Relaxed structures from a DFT study of the aqueous cleavage of the Si-O bond of SiH3-OH by F⁻; 3 further explicit waters

They can include metastable forms and fragments. Learned potentials proposed many of the starting structures.

The reactants' complex (1 F, 10 H, 4 O and 1 Si atoms, charge -1, singlet), relaxed in B3LYP-D4 in a continuum of water:
16
pbc="F F F"
Si 0.218 1.328 -1.867
O -0.969 1.845 -0.851
F -1.414 0.404 1.172
O -1.255 -1.917 -0.002
O 1.016 0.43 2.1
O 1.531 -1.8 0.448
H 1.541 1.271 -1.191
H -0.073 -0.022 -2.418
H 0.288 2.302 -2.984
H -1.168 1.284 -0.032
H -1.469 -1.763 -0.934
H -1.372 -1.029 0.439
H 0.06 0.439 1.812
H 0.995 0.203 3.041
H 0.589 -1.944 0.208
H 1.482 -1.031 1.057

The products' complex (1 F, 10 H, 4 O and 1 Si atoms, charge -1, singlet), relaxed in B3LYP-D4 in a continuum of water:
16
pbc="F F F"
Si 0.712 -0.01 -2.151
O -2.098 -0.871 0.385
F 1.673 -0.862 -3.389
O -0.632 -0.941 2.835
O -0.267 0.786 -0.808
O 0.969 0.875 1.555
H 0.982 -1.122 -1.198
H 1.64 1.157 -2.243
H -0.47 -0.038 -3.062
H -1.673 -0.991 1.26
H -0.111 -1.75 2.954
H -0.002 -0.287 2.439
H -1.476 -0.264 -0.089
H -0.656 1.637 -1.06
H 0.894 1.773 1.912
H 0.517 0.908 0.662

An intermediate (1 F, 10 H, 4 O and 1 Si atoms, charge -1, singlet), relaxed in B3LYP-D4 in a continuum of water:
16
pbc="F F F"
Si -1.572 -1.097 -0.746
O -0.94 0.377 0.178
F -2.088 -2.543 -1.647
O 0.733 -0.198 2.2
O 2.849 0.898 0.694
O 0.925 1.759 -1.177
H -2.404 -1.525 0.417
H -0.154 -1.531 -0.873
H -2.204 -0.229 -1.784
H -1.644 0.972 0.481
H 0.198 1.262 -0.707
H 0.07 -0.013 1.475
H 2.202 0.464 1.293
H 0.755 -1.164 2.277
H 2.278 1.232 -0.034
H 0.995 1.337 -2.047
